Relaxed structures from a DFT study of the reaction SiH3I* → SiH3* + I* on Si-terminated C54-TiSi2(111) precovered with 15.4 Si per nm²

They can include metastable forms and reference structures, such as a clean host or a free molecule. Learned potentials proposed many of the starting structures, and made any amorphous part.

A slab (Si69Ti24), relaxed in rev-vdW-DF2 with the first 30 atoms held:
93
Lattice="11.8869 0 0 -3.2621 11.4608 0 0 0 27.5" pbc="T T F"
Si 0.07 2.651 6
Si 6.014 2.651 6
Si 2.945 6.471 6
Si 8.889 6.471 6
Si -0.123 10.292 6
Si 5.82 10.292 6
Si 3.042 1.896 6.934
Si 8.986 1.896 6.934
Si -0.026 5.716 6.934
Si 5.917 5.716 6.934
Si 2.849 9.536 6.934
Si 8.792 9.536 6.934
Ti 5.072 0.384 7.256
Ti 11.016 0.384 7.256
Ti 2.004 4.204 7.256
Ti 7.947 4.204 7.256
Ti -1.065 8.024 7.256
Ti 4.879 8.024 7.256
Ti -0.968 3.448 8.19
Ti 4.975 3.448 8.19
Ti 1.907 7.269 8.19
Ti 7.85 7.269 8.19
Ti -1.162 11.089 8.19
Ti 4.782 11.089 8.19
Si 1.062 1.936 8.512
Si 7.005 1.936 8.512
Si 3.937 5.757 8.512
Si 9.88 5.757 8.512
Si 0.868 9.577 8.512
Si 6.812 9.577 8.512
Si 3.983 1.199 9.415
Si 9.956 1.186 9.425
Si 0.937 5.02 9.419
Si 6.886 5.027 9.42
Si -2.121 8.838 9.413
Si 3.809 8.833 9.431
Si 8.843 3.434 9.673
Si 2.91 3.462 9.687
Si -0.165 7.266 9.703
Si 5.786 7.286 9.739
Si 2.702 11.095 9.68
Si 8.661 11.084 9.696
Si -0.009 2.67 10.641
Si 5.94 2.676 10.636
Si 8.792 6.479 10.649
Si -0.209 10.314 10.641
Si 2.881 6.475 10.713
Si 5.724 10.305 10.663
Ti 1.998 1.159 11.033
Ti 7.95 1.152 10.997
Ti -1.072 4.965 10.987
Ti 1.818 8.776 11.02
Ti 7.778 8.792 10.979
Ti 4.927 4.978 11.067
Ti 4.967 0.396 11.929
Ti 10.889 0.41 11.939
Ti 1.887 4.202 11.918
Ti 7.848 4.199 11.896
Ti -1.17 8.053 11.952
Si 3.898 2.708 12.062
Si 9.858 2.758 12.141
Ti 4.783 8.039 12.056
Si -2.243 10.38 12.148
Si 0.842 6.553 12.205
Si 6.827 6.56 12.176
Si 3.698 10.353 12.157
Si 6.942 2.052 13.142
Si 6.813 9.699 13.102
Si 3.8 5.536 13.22
Si 9.833 5.846 13.18
Si 0.802 9.719 13.158
Si 1.135 2.122 13.312
Si 2.861 0.446 13.442
Si 8.816 0.526 13.439
Si -0.256 4.288 13.425
Si 8.584 8.017 13.358
Si 2.557 8.139 13.416
Si 5.893 4.358 13.519
Si 4.836 1.627 14.374
Si 10.834 1.983 14.444
Si 8.649 3.287 14.444
Si 2.661 3.64 14.456
Si 7.825 5.656 14.482
Si -0.522 7.359 14.494
Si -1.291 9.779 14.453
Si 4.419 10.229 14.533
Si 8.431 11.097 14.471
Si 1.352 5.734 14.563
Si 5.666 8.267 14.694
Si 2.155 10.794 14.794
Si 3.686 6.969 15.095
Si 7.853 8.864 15.471
Si 4.799 3.696 15.592
